Relaxed structures from a DFT study of an adlayer of HCOO on Mo(110)

They can include metastable forms and reference structures, such as a clean host or a free molecule. Learned potentials proposed many of the starting structures, and made any amorphous part.

A slab (C6H6Mo64O12), relaxed in rev-vdW-DF2 with the first 32 atoms held:
88
Lattice="10.9074 0 0 -3.6358 10.2836 0 0 0 25" pbc="T T F"
Mo 0 0 6
Mo 2.727 0 6
Mo 5.454 0 6
Mo 8.181 0 6
Mo -0.909 2.571 6
Mo 1.818 2.571 6
Mo 4.545 2.571 6
Mo 7.272 2.571 6
Mo -1.818 5.142 6
Mo 0.909 5.142 6
Mo 3.636 5.142 6
Mo 6.363 5.142 6
Mo -2.727 7.713 6
Mo 0 7.713 6
Mo 2.727 7.713 6
Mo 5.454 7.713 6
Mo 0.909 1.285 8.226
Mo 3.636 1.285 8.226
Mo 6.363 1.285 8.226
Mo 9.089 1.285 8.226
Mo 0 3.856 8.226
Mo 2.727 3.856 8.226
Mo 5.454 3.856 8.226
Mo 8.181 3.856 8.226
Mo -0.909 6.427 8.226
Mo 1.818 6.427 8.226
Mo 4.545 6.427 8.226
Mo 7.272 6.427 8.226
Mo -1.818 8.998 8.226
Mo 0.909 8.998 8.226
Mo 3.636 8.998 8.226
Mo 6.363 8.998 8.226
Mo -0.892 2.58 10.412
Mo 0.89 5.128 10.432
Mo -2.71 7.722 10.412
Mo -0.928 10.27 10.432
Mo 0 0 10.482
Mo 8.169 0.029 10.465
Mo 4.56 2.543 10.467
Mo 1.823 2.578 10.461
Mo 7.261 2.586 10.481
Mo -1.818 5.141 10.482
Mo 3.645 5.124 10.483
Mo 6.352 5.171 10.465
Mo 0.005 7.719 10.461
Mo 2.742 7.685 10.467
Mo 5.443 7.728 10.481
Mo 1.827 10.266 10.483
Mo 3.675 1.207 12.589
Mo 0.886 1.31 12.611
Mo 9.058 1.376 12.596
Mo 2.69 3.821 12.639
Mo 8.192 3.89 12.613
Mo 1.857 6.349 12.589
Mo -0.932 6.452 12.612
Mo 7.24 6.518 12.596
Mo 0.871 8.963 12.638
Mo 6.374 9.032 12.613
Mo 0.034 3.833 12.668
Mo 5.458 3.857 12.651
Mo -1.785 8.975 12.668
Mo 3.64 8.999 12.651
Mo 6.363 1.279 12.794
Mo 4.546 6.421 12.794
O 9.328 0.049 14.28
O 3.416 2.52 14.274
O 7.511 5.192 14.28
O 1.598 7.662 14.273
O 6.99 0.018 14.383
O 5.754 2.55 14.385
O 5.172 5.16 14.384
O 3.935 7.691 14.384
C 8.163 0.711 14.544
C 4.581 1.862 14.545
C 6.345 5.854 14.544
C 2.762 7.003 14.545
O 0.996 1.113 14.71
O -0.82 6.255 14.71
O -0.241 4.083 14.753
O -2.069 9.223 14.752
C 1.252 0.033 15.316
C -0.556 5.178 15.317
H 4.55 1.229 15.443
H 8.194 1.345 15.441
H 2.73 6.37 15.442
H 6.376 6.489 15.441
H 1.202 0.037 16.419
H -0.598 5.184 16.42

A slab (C6H6Mo64O12), relaxed in rev-vdW-DF2 with the first 32 atoms held:
88
Lattice="10.9074 0 0 -3.6358 10.2836 0 0 0 25" pbc="T T F"
Mo 0 0 6
Mo 2.727 0 6
Mo 5.454 0 6
Mo 8.181 0 6
Mo -0.909 2.571 6
Mo 1.818 2.571 6
Mo 4.545 2.571 6
Mo 7.272 2.571 6
Mo -1.818 5.142 6
Mo 0.909 5.142 6
Mo 3.636 5.142 6
Mo 6.363 5.142 6
Mo -2.727 7.713 6
Mo 0 7.713 6
Mo 2.727 7.713 6
Mo 5.454 7.713 6
Mo 0.909 1.285 8.226
Mo 3.636 1.285 8.226
Mo 6.363 1.285 8.226
Mo 9.089 1.285 8.226
Mo 0 3.856 8.226
Mo 2.727 3.856 8.226
Mo 5.454 3.856 8.226
Mo 8.181 3.856 8.226
Mo -0.909 6.427 8.226
Mo 1.818 6.427 8.226
Mo 4.545 6.427 8.226
Mo 7.272 6.427 8.226
Mo -1.818 8.998 8.226
Mo 0.909 8.998 8.226
Mo 3.636 8.998 8.226
Mo 6.363 8.998 8.226
Mo 8.181 0.015 10.431
Mo 1.834 2.584 10.44
Mo 4.551 2.564 10.402
Mo 0.907 5.12 10.447
Mo -1.809 5.158 10.429
Mo 5.45 7.696 10.407
Mo 8.17 7.721 10.37
Mo 1.805 10.274 10.402
Mo 0.007 0.015 10.509
Mo 9.98 2.543 10.484
Mo 7.28 2.585 10.532
Mo 6.351 5.132 10.526
Mo 3.643 5.165 10.518
Mo 0.031 7.713 10.528
Mo 2.74 7.722 10.498
Mo -0.903 10.264 10.512
Mo -0.997 6.503 12.534
Mo 3.613 9.018 12.518
Mo 6.328 9.023 12.502
Mo 3.673 1.218 12.574
Mo 6.408 1.202 12.568
Mo -0.027 3.849 12.595
Mo 2.808 3.771 12.596
Mo 7.27 6.426 12.562
Mo 0.941 1.31 12.678
Mo 8.261 3.882 12.716
Mo 9.145 1.355 12.844
Mo 5.272 3.749 12.801
Mo 1.857 6.358 12.824
Mo 4.625 6.455 12.825
Mo -1.886 8.824 12.769
Mo 0.854 9.019 12.842
O 0.157 5.509 14.062
O 1.422 3.627 14.243
O 2.502 1.013 14.282
O 6.036 2.352 14.318
O 7.455 5.244 14.277
O 4.111 7.991 14.336
O 7.46 9.043 14.299
O -0.319 1.053 14.402
O 8.378 2.586 14.43
O 5.113 5.146 14.45
O 1.783 7.794 14.434
O -0.56 9.032 14.442
C 1.395 4.978 14.486
C 6.267 5.884 14.532
C 6.546 10.042 14.519
C 3.446 0.057 14.56
C 7.269 1.8 14.561
C 3.009 7.238 14.602
H 6.309 6.562 15.396
H 5.891 9.841 15.379
H 4.045 0.285 15.452
H 7.287 1.157 15.453
H 1.641 5.259 15.522
H 3.115 6.629 15.51

A slab (C6H6Mo64O12), relaxed in rev-vdW-DF2 with the first 32 atoms held:
88
Lattice="10.9074 0 0 -3.6358 10.2836 0 0 0 25" pbc="T T F"
Mo 0 0 6
Mo 2.727 0 6
Mo 5.454 0 6
Mo 8.181 0 6
Mo -0.909 2.571 6
Mo 1.818 2.571 6
Mo 4.545 2.571 6
Mo 7.272 2.571 6
Mo -1.818 5.142 6
Mo 0.909 5.142 6
Mo 3.636 5.142 6
Mo 6.363 5.142 6
Mo -2.727 7.713 6
Mo 0 7.713 6
Mo 2.727 7.713 6
Mo 5.454 7.713 6
Mo 0.909 1.285 8.226
Mo 3.636 1.285 8.226
Mo 6.363 1.285 8.226
Mo 9.089 1.285 8.226
Mo 0 3.856 8.226
Mo 2.727 3.856 8.226
Mo 5.454 3.856 8.226
Mo 8.181 3.856 8.226
Mo -0.909 6.427 8.226
Mo 1.818 6.427 8.226
Mo 4.545 6.427 8.226
Mo 7.272 6.427 8.226
Mo -1.818 8.998 8.226
Mo 0.909 8.998 8.226
Mo 3.636 8.998 8.226
Mo 6.363 8.998 8.226
Mo 0.003 0 10.397
Mo 8.195 0.011 10.436
Mo 4.548 2.587 10.439
Mo 7.273 2.558 10.438
Mo 0.901 5.134 10.416
Mo 3.637 5.148 10.392
Mo 0.009 7.72 10.418
Mo 8.157 7.699 10.433
Mo 2.723 0.004 10.514
Mo -0.906 2.579 10.504
Mo 1.801 2.57 10.51
Mo -1.815 5.148 10.484
Mo 6.375 5.15 10.533
Mo 2.734 7.727 10.517
Mo 5.453 7.702 10.536
Mo 1.777 10.248 10.462
Mo 6.355 1.229 12.525
Mo -0.952 6.444 12.543
Mo 1.78 6.474 12.522
Mo 6.391 9.017 12.543
Mo 9.147 1.358 12.62
Mo 2.726 3.875 12.555
Mo 5.43 3.859 12.607
Mo -1.758 8.954 12.567
Mo 3.6 1.33 12.679
Mo 8.19 3.875 12.679
Mo 3.662 9.044 12.729
Mo 0.772 1.201 12.769
Mo 0.066 3.862 12.816
Mo 4.484 6.264 12.78
Mo 0.97 9.092 12.846
Mo 7.187 6.353 12.857
O 6.087 2.507 14.239
O 8.427 2.398 14.307
O 2.87 2.722 14.29
O 2.911 6.475 14.318
O 5.191 8.934 14.284
O -2.133 10.078 14.325
O 3.846 0.079 14.408
O 0.534 2.571 14.431
O 7.995 5.12 14.433
O -0.577 5.344 14.355
O 5.781 6.672 14.434
O 2.378 8.762 14.441
C 7.217 1.779 14.491
C 1.667 3.333 14.534
C 1.985 7.458 14.542
C 6.146 7.983 14.535
C -1.806 5.903 14.566
C -0.881 9.552 14.556
H 7.152 1.135 15.379
H 1.683 4.014 15.396
H -1.837 6.574 15.437
H 1.327 7.243 15.397
H 6.766 8.217 15.413
H -0.842 8.923 15.458

A slab (C8H8Mo64O16), relaxed in rev-vdW-DF2 with the first 32 atoms held:
96
Lattice="10.9074 0 0 -3.6358 10.2836 0 0 0 25" pbc="T T F"
Mo 0 0 6
Mo 2.727 0 6
Mo 5.454 0 6
Mo 8.181 0 6
Mo -0.909 2.571 6
Mo 1.818 2.571 6
Mo 4.545 2.571 6
Mo 7.272 2.571 6
Mo -1.818 5.142 6
Mo 0.909 5.142 6
Mo 3.636 5.142 6
Mo 6.363 5.142 6
Mo -2.727 7.713 6
Mo 0 7.713 6
Mo 2.727 7.713 6
Mo 5.454 7.713 6
Mo 0.909 1.285 8.226
Mo 3.636 1.285 8.226
Mo 6.363 1.285 8.226
Mo 9.089 1.285 8.226
Mo 0 3.856 8.226
Mo 2.727 3.856 8.226
Mo 5.454 3.856 8.226
Mo 8.181 3.856 8.226
Mo -0.909 6.427 8.226
Mo 1.818 6.427 8.226
Mo 4.545 6.427 8.226
Mo 7.272 6.427 8.226
Mo -1.818 8.998 8.226
Mo 0.909 8.998 8.226
Mo 3.636 8.998 8.226
Mo 6.363 8.998 8.226
Mo 2.725 0.011 10.45
Mo 8.192 0.002 10.45
Mo -0.911 2.582 10.45
Mo 1.82 2.56 10.45
Mo 4.556 2.573 10.45
Mo 7.261 2.569 10.45
Mo 0.92 5.144 10.45
Mo 3.625 5.14 10.45
Mo 9.092 5.131 10.45
Mo 6.361 5.153 10.45
Mo -2.716 7.714 10.45
Mo -0.011 7.711 10.45
Mo 2.725 7.724 10.45
Mo 5.456 7.702 10.45
Mo 1.82 10.273 10.45
Mo 7.261 10.282 10.45
Mo 0.914 1.297 12.639
Mo 3.63 1.274 12.639
Mo 6.371 1.295 12.639
Mo 9.08 1.277 12.638
Mo -0.006 3.845 12.639
Mo 5.445 3.847 12.639
Mo 2.736 3.866 12.639
Mo 8.186 3.868 12.638
Mo -0.9 6.437 12.639
Mo 1.809 6.418 12.639
Mo 4.55 6.439 12.639
Mo 7.266 6.416 12.639
Mo -1.827 8.989 12.639
Mo 0.914 9.01 12.639
Mo 3.63 8.987 12.638
Mo 6.372 9.008 12.639
O 9.203 1.069 14.728
O 1.151 1.25 14.728
O 3.393 1.323 14.728
O 6.248 1.503 14.728
O 5.569 3.641 14.728
O 8.423 3.82 14.728
O -0.243 3.893 14.728
O 2.61 4.073 14.728
O 1.931 6.211 14.728
O 4.786 6.392 14.728
O 7.029 6.465 14.728
O -1.025 6.644 14.728
O -1.703 8.782 14.728
O 1.151 8.963 14.728
O 3.393 9.035 14.728
O 6.246 9.215 14.728
C 9.541 0 15.316
C 2.272 1.288 15.316
C 5.91 2.572 15.316
C -1.364 3.856 15.316
C 2.269 5.141 15.316
C 5.907 6.429 15.316
C -1.364 7.713 15.316
C 2.272 9 15.316
H 9.539 -0.001 16.42
H 2.272 1.29 16.42
H 5.911 2.573 16.42
H -1.364 3.856 16.42
H 2.265 5.14 16.42
H 5.907 6.432 16.42
H -1.365 7.713 16.42
H 2.272 9.002 16.42

A slab (C8H8Mo64O16), relaxed in rev-vdW-DF2 with the first 32 atoms held:
96
Lattice="10.9074 0 0 -3.6358 10.2836 0 0 0 25" pbc="T T F"
Mo 0 0 6
Mo 2.727 0 6
Mo 5.454 0 6
Mo 8.181 0 6
Mo -0.909 2.571 6
Mo 1.818 2.571 6
Mo 4.545 2.571 6
Mo 7.272 2.571 6
Mo -1.818 5.142 6
Mo 0.909 5.142 6
Mo 3.636 5.142 6
Mo 6.363 5.142 6
Mo -2.727 7.713 6
Mo 0 7.713 6
Mo 2.727 7.713 6
Mo 5.454 7.713 6
Mo 0.909 1.285 8.226
Mo 3.636 1.285 8.226
Mo 6.363 1.285 8.226
Mo 9.089 1.285 8.226
Mo 0 3.856 8.226
Mo 2.727 3.856 8.226
Mo 5.454 3.856 8.226
Mo 8.181 3.856 8.226
Mo -0.909 6.427 8.226
Mo 1.818 6.427 8.226
Mo 4.545 6.427 8.226
Mo 7.272 6.427 8.226
Mo -1.818 8.998 8.226
Mo 0.909 8.998 8.226
Mo 3.636 8.998 8.226
Mo 6.363 8.998 8.226
Mo 8.191 0 10.447
Mo -0.902 2.577 10.448
Mo 1.826 2.575 10.449
Mo 7.262 2.57 10.447
Mo 3.631 5.147 10.429
Mo -2.722 7.707 10.429
Mo -0.917 10.279 10.449
Mo 1.81 10.277 10.448
Mo -0.001 0 10.47
Mo 4.546 2.57 10.47
Mo 0.919 5.147 10.454
Mo 6.364 5.15 10.456
Mo 9.088 5.133 10.452
Mo -0.01 7.707 10.454
Mo 2.728 7.721 10.452
Mo 5.452 7.704 10.456
Mo 0.885 1.26 12.647
Mo 3.66 1.309 12.647
Mo 6.391 1.309 12.63
Mo 9.062 1.26 12.63
Mo 0.012 3.79 12.635
Mo 5.466 3.868 12.628
Mo 8.202 3.874 12.638
Mo 1.844 6.373 12.644
Mo -0.936 6.48 12.644
Mo 3.614 8.979 12.638
Mo 6.35 8.984 12.627
Mo 0.897 9.062 12.635
Mo 2.695 3.861 12.657
Mo 4.514 6.432 12.656
Mo 7.302 6.421 12.657
Mo -1.786 8.992 12.658
O 0.972 1.004 14.742
O 9.096 1.03 14.721
O 6.358 1.539 14.721
O 3.574 1.566 14.742
O -0.193 3.727 14.731
O 2.768 3.662 14.736
O 5.69 3.68 14.717
O 8.473 3.792 14.723
O 1.577 6.381 14.728
O 4.785 6.391 14.727
O -0.669 6.47 14.728
O 7.032 6.46 14.727
O 1.102 9.125 14.731
O 3.343 9.059 14.724
O -1.859 9.191 14.736
O 6.127 9.173 14.717
C 3.144 2.611 15.324
C 6.088 2.628 15.304
C -1.317 3.723 15.314
C 0.454 6.425 15.312
C 5.908 6.425 15.313
C 2.226 9.127 15.314
C -2.233 10.243 15.325
C 5.731 10.225 15.305
H 3.1 2.602 16.428
H 6.192 2.663 16.403
H 9.583 3.662 16.416
H 0.454 6.424 16.416
H 5.908 6.424 16.416
H 2.233 9.185 16.417
H 5.628 10.191 16.404
H -2.187 10.252 16.428

A slab (C8H8Mo64O16), relaxed in rev-vdW-DF2 with the first 32 atoms held:
96
Lattice="10.9074 0 0 -3.6358 10.2836 0 0 0 25" pbc="T T F"
Mo 0 0 6
Mo 2.727 0 6
Mo 5.454 0 6
Mo 8.181 0 6
Mo -0.909 2.571 6
Mo 1.818 2.571 6
Mo 4.545 2.571 6
Mo 7.272 2.571 6
Mo -1.818 5.142 6
Mo 0.909 5.142 6
Mo 3.636 5.142 6
Mo 6.363 5.142 6
Mo -2.727 7.713 6
Mo 0 7.713 6
Mo 2.727 7.713 6
Mo 5.454 7.713 6
Mo 0.909 1.285 8.226
Mo 3.636 1.285 8.226
Mo 6.363 1.285 8.226
Mo 9.089 1.285 8.226
Mo 0 3.856 8.226
Mo 2.727 3.856 8.226
Mo 5.454 3.856 8.226
Mo 8.181 3.856 8.226
Mo -0.909 6.427 8.226
Mo 1.818 6.427 8.226
Mo 4.545 6.427 8.226
Mo 7.272 6.427 8.226
Mo -1.818 8.998 8.226
Mo 0.909 8.998 8.226
Mo 3.636 8.998 8.226
Mo 6.363 8.998 8.226
Mo 8.188 0.003 10.445
Mo 7.265 2.568 10.446
Mo -1.804 5.126 10.443
Mo 2.713 7.727 10.441
Mo 2.725 0.008 10.452
Mo -0.909 2.581 10.454
Mo 1.82 2.563 10.452
Mo 4.558 2.573 10.453
Mo 0.921 5.146 10.457
Mo 3.624 5.146 10.46
Mo 6.374 5.15 10.453
Mo -2.715 7.709 10.456
Mo -0.012 7.707 10.456
Mo 5.441 7.704 10.453
Mo 1.818 10.273 10.454
Mo 7.259 10.282 10.453
Mo 0.92 1.302 12.641
Mo 3.624 1.271 12.639
Mo 6.376 1.29 12.642
Mo 9.077 1.277 12.645
Mo 0 3.849 12.644
Mo 5.449 3.823 12.627
Mo 2.736 3.87 12.648
Mo 8.191 3.87 12.647
Mo 7.277 6.38 12.593
Mo 4.538 6.474 12.603
Mo -1.821 8.985 12.642
Mo 0.913 9.002 12.646
Mo 3.632 8.982 12.643
Mo 6.371 9.029 12.624
Mo -0.935 6.436 12.652
Mo 1.833 6.419 12.651
O 5.918 6.413 14.27
O 9.21 1.06 14.732
O 1.153 1.26 14.728
O 3.395 1.319 14.726
O 6.242 1.485 14.73
O 5.562 3.62 14.71
O -0.247 3.899 14.734
O 8.416 3.852 14.744
O 2.624 4.068 14.735
O 1.991 6.215 14.739
O -1.686 8.81 14.739
O 1.17 8.941 14.734
O 3.41 9.015 14.724
O 6.28 9.215 14.719
O -1.106 6.644 14.759
C 2.275 1.292 15.317
C 5.892 2.556 15.312
C -1.365 3.873 15.327
C 2.317 5.142 15.332
C -1.368 7.743 15.338
C 2.293 8.964 15.321
C 5.926 10.274 15.316
C 5.872 6.386 15.6
H 6.889 6.395 16.046
O 4.849 6.35 16.253
H 2.276 1.298 16.421
H 5.875 2.564 16.415
H -1.36 3.872 16.431
H 2.338 5.148 16.433
H -1.327 7.763 16.442
H 2.303 8.935 16.423
H 5.923 10.265 16.419

A slab (C9H9Mo64O18), relaxed in rev-vdW-DF2 with the first 32 atoms held:
100
Lattice="10.9074 0 0 -3.6358 10.2836 0 0 0 25" pbc="T T F"
Mo 0 0 6
Mo 2.727 0 6
Mo 5.454 0 6
Mo 8.181 0 6
Mo -0.909 2.571 6
Mo 1.818 2.571 6
Mo 4.545 2.571 6
Mo 7.272 2.571 6
Mo -1.818 5.142 6
Mo 0.909 5.142 6
Mo 3.636 5.142 6
Mo 6.363 5.142 6
Mo -2.727 7.713 6
Mo 0 7.713 6
Mo 2.727 7.713 6
Mo 5.454 7.713 6
Mo 0.909 1.285 8.226
Mo 3.636 1.285 8.226
Mo 6.363 1.285 8.226
Mo 9.089 1.285 8.226
Mo 0 3.856 8.226
Mo 2.727 3.856 8.226
Mo 5.454 3.856 8.226
Mo 8.181 3.856 8.226
Mo -0.909 6.427 8.226
Mo 1.818 6.427 8.226
Mo 4.545 6.427 8.226
Mo 7.272 6.427 8.226
Mo -1.818 8.998 8.226
Mo 0.909 8.998 8.226
Mo 3.636 8.998 8.226
Mo 6.363 8.998 8.226
Mo 8.191 0.001 10.449
Mo 4.554 2.58 10.436
Mo 7.264 2.564 10.439
Mo 3.623 5.141 10.45
Mo 6.357 5.155 10.44
Mo 2.726 7.72 10.439
Mo 5.454 7.706 10.441
Mo 1.825 10.27 10.436
Mo 0.001 0.006 10.472
Mo 2.722 0.004 10.452
Mo -0.896 2.579 10.469
Mo 1.804 2.562 10.465
Mo -1.811 5.139 10.466
Mo 0.905 5.138 10.476
Mo -2.713 7.717 10.457
Mo -0.014 7.71 10.454
Mo 9.035 1.239 12.635
Mo 3.662 1.326 12.565
Mo 6.369 1.291 12.632
Mo 5.45 3.849 12.632
Mo 8.154 3.821 12.585
Mo 2.768 3.895 12.642
Mo 1.819 6.442 12.631
Mo 4.557 6.439 12.635
Mo 7.227 6.41 12.622
Mo 0.949 9.012 12.619
Mo 3.613 8.981 12.634
Mo 6.361 8.983 12.628
Mo 0.929 1.275 12.693
Mo -0.014 3.852 12.693
Mo -0.899 6.428 12.7
Mo -1.833 9.009 12.676
O -1.396 7.732 14.329
O 0.421 2.539 14.363
O -0.64 5.056 14.406
O 1.604 0.124 14.491
O 9.076 0.969 14.727
O 3.512 1.285 14.718
O 6.264 1.504 14.719
O 5.58 3.638 14.72
O 8.399 3.87 14.743
O 2.653 4.132 14.729
O 1.959 6.261 14.71
O 4.794 6.379 14.727
O 7.034 6.418 14.721
O 1.122 9.001 14.716
O 3.362 9.011 14.727
O 6.205 9.144 14.731
C 2.607 0.57 15.186
C -1.609 4.627 15.169
C 5.931 2.574 15.31
C 2.298 5.2 15.314
C 5.914 6.39 15.316
C 2.239 8.993 15.314
C 5.76 10.178 15.315
C 0.357 2.438 15.687
C -1.598 7.805 15.654
H -2.341 8.587 15.903
H 0.522 1.403 16.038
H -1.611 4.993 16.2
H 2.638 0.29 16.253
H 5.947 2.579 16.413
H 2.271 5.2 16.415
H 5.919 6.374 16.419
H 2.232 8.968 16.417
H 5.659 10.145 16.414
O 0.137 3.348 16.467
O -1.047 7.114 16.484

A slab (C9H9Mo64O18), relaxed in rev-vdW-DF2 with the first 32 atoms held:
100
Lattice="10.9074 0 0 -3.6358 10.2836 0 0 0 25" pbc="T T F"
Mo 0 0 6
Mo 2.727 0 6
Mo 5.454 0 6
Mo 8.181 0 6
Mo -0.909 2.571 6
Mo 1.818 2.571 6
Mo 4.545 2.571 6
Mo 7.272 2.571 6
Mo -1.818 5.142 6
Mo 0.909 5.142 6
Mo 3.636 5.142 6
Mo 6.363 5.142 6
Mo -2.727 7.713 6
Mo 0 7.713 6
Mo 2.727 7.713 6
Mo 5.454 7.713 6
Mo 0.909 1.285 8.226
Mo 3.636 1.285 8.226
Mo 6.363 1.285 8.226
Mo 9.089 1.285 8.226
Mo 0 3.856 8.226
Mo 2.727 3.856 8.226
Mo 5.454 3.856 8.226
Mo 8.181 3.856 8.226
Mo -0.909 6.427 8.226
Mo 1.818 6.427 8.226
Mo 4.545 6.427 8.226
Mo 7.272 6.427 8.226
Mo -1.818 8.998 8.226
Mo 0.909 8.998 8.226
Mo 3.636 8.998 8.226
Mo 6.363 8.998 8.226
Mo 8.188 0.006 10.444
Mo 4.557 2.579 10.429
Mo 7.261 2.565 10.436
Mo 3.627 5.143 10.448
Mo 6.362 5.153 10.442
Mo 2.723 7.722 10.44
Mo 5.452 7.7 10.434
Mo 1.811 10.27 10.445
Mo 2.721 0.002 10.466
Mo -0.904 2.586 10.451
Mo 1.813 2.561 10.478
Mo -1.811 5.142 10.463
Mo 0.903 5.142 10.478
Mo -2.706 7.714 10.451
Mo -0.013 7.712 10.466
Mo 7.268 10.278 10.459
Mo 9.042 1.244 12.637
Mo 6.345 1.294 12.639
Mo 8.166 3.807 12.589
Mo 2.787 3.905 12.628
Mo 5.453 3.85 12.634
Mo 1.824 6.446 12.63
Mo 4.56 6.443 12.632
Mo 7.236 6.407 12.616
Mo 3.628 9.002 12.607
Mo 6.36 8.972 12.61
Mo 0.861 1.303 12.655
Mo 3.686 1.323 12.651
Mo -0.02 3.872 12.692
Mo -0.913 6.433 12.717
Mo -1.838 8.994 12.7
Mo 0.945 9.018 12.667
O 1.464 0.071 14.296
O 0.466 2.57 14.318
O -0.622 5.055 14.424
O -1.437 7.706 14.352
C 2.833 0.209 14.512
O 3.296 1.449 14.628
O 9.135 0.968 14.719
O 6.231 1.485 14.73
O 5.592 3.634 14.72
O 8.419 3.856 14.741
O 2.699 4.131 14.711
O 1.976 6.244 14.705
O 4.799 6.376 14.721
O 7.036 6.398 14.71
O 1.313 8.837 14.741
O 3.535 9.002 14.71
O 6.262 9.142 14.71
C -1.576 4.588 15.185
H -0.398 9.765 15.22
C 5.906 2.561 15.317
C 2.339 5.189 15.305
C 5.919 6.379 15.31
C 2.433 8.889 15.322
C 5.849 10.183 15.303
C 0.557 2.433 15.643
C -1.684 7.806 15.67
H 0.961 1.447 15.93
H -2.352 8.662 15.884
H -1.558 4.901 16.232
H 5.898 2.564 16.42
H 2.326 5.187 16.407
H 5.928 6.363 16.413
H 2.447 8.835 16.423
H 5.805 10.167 16.406
O 0.228 3.276 16.456
O -1.231 7.071 16.521

A slab (C10H10Mo64O20), relaxed in rev-vdW-DF2 with the first 32 atoms held:
104
Lattice="10.9074 0 0 -3.6358 10.2836 0 0 0 25" pbc="T T F"
Mo 0 0 6
Mo 2.727 0 6
Mo 5.454 0 6
Mo 8.181 0 6
Mo -0.909 2.571 6
Mo 1.818 2.571 6
Mo 4.545 2.571 6
Mo 7.272 2.571 6
Mo -1.818 5.142 6
Mo 0.909 5.142 6
Mo 3.636 5.142 6
Mo 6.363 5.142 6
Mo -2.727 7.713 6
Mo 0 7.713 6
Mo 2.727 7.713 6
Mo 5.454 7.713 6
Mo 0.909 1.285 8.226
Mo 3.636 1.285 8.226
Mo 6.363 1.285 8.226
Mo 9.089 1.285 8.226
Mo 0 3.856 8.226
Mo 2.727 3.856 8.226
Mo 5.454 3.856 8.226
Mo 8.181 3.856 8.226
Mo -0.909 6.427 8.226
Mo 1.818 6.427 8.226
Mo 4.545 6.427 8.226
Mo 7.272 6.427 8.226
Mo -1.818 8.998 8.226
Mo 0.909 8.998 8.226
Mo 3.636 8.998 8.226
Mo 6.363 8.998 8.226
Mo 8.178 0.031 10.44
Mo 7.271 2.59 10.43
Mo 0.873 5.149 10.396
Mo 5.44 7.702 10.436
Mo 8.174 7.694 10.432
Mo 0.006 0.001 10.46
Mo 2.723 -0.001 10.47
Mo -0.881 2.571 10.465
Mo 1.817 2.578 10.476
Mo 4.585 2.578 10.474
Mo -1.788 5.137 10.453
Mo 3.661 5.123 10.48
Mo 6.354 5.138 10.457
Mo -0.004 7.721 10.469
Mo 2.725 7.734 10.481
Mo 1.801 10.281 10.514
Mo 2.632 3.893 12.543
Mo 8.177 3.854 12.538
Mo 1.828 6.408 12.524
Mo 9.069 1.244 12.603
Mo 7.263 6.472 12.569
Mo -1.823 8.91 12.563
Mo 3.694 9.021 12.623
Mo 6.326 9.007 12.595
Mo 3.615 1.319 12.691
Mo 6.428 1.356 12.671
Mo -0.936 6.372 12.681
Mo 4.541 6.468 12.717
Mo 0.933 1.227 12.768
Mo 0.101 3.832 12.811
Mo 5.513 3.827 12.819
Mo 0.849 9.007 12.764
O 3.751 3.04 14.145
O 2.666 10.114 14.139
O 1.555 7.56 14.299
O 3.906 7.72 14.296
O -2.285 10.084 14.313
O 0.359 2.477 14.436
O -0.317 5.192 14.365
O 5.251 5.333 14.359
O 0.067 10.254 14.364
C 2.476 0.539 14.517
O 6.306 2.61 14.524
C 2.773 6.987 14.501
O -1.374 7.603 14.483
O 8.924 0.915 14.713
O 8.208 3.775 14.687
O 7.533 6.642 14.706
O 6.154 9.132 14.718
C 7.317 3.077 15.208
C -2.408 7.276 15.18
C 5.668 10.137 15.307
H 2.423 1.175 15.403
H 2.811 6.342 15.385
C 3.702 3.186 15.521
C 2.517 10.178 15.519
C 0.248 5.424 15.562
C 0.049 2.246 15.735
C 5.483 5.644 15.656
H 5.518 0.748 15.805
H 3.289 4.161 15.81
O 1.294 4.937 15.93
H 5.217 6.692 15.878
H 0.449 1.264 16.062
H -0.35 6.109 16.187
H -2.427 7.581 16.24
O 4.028 2.315 16.283
H 7.37 2.809 16.271
O 3.022 9.387 16.27
H 5.558 10.098 16.403
O -0.562 2.987 16.461
O 5.888 4.847 16.474
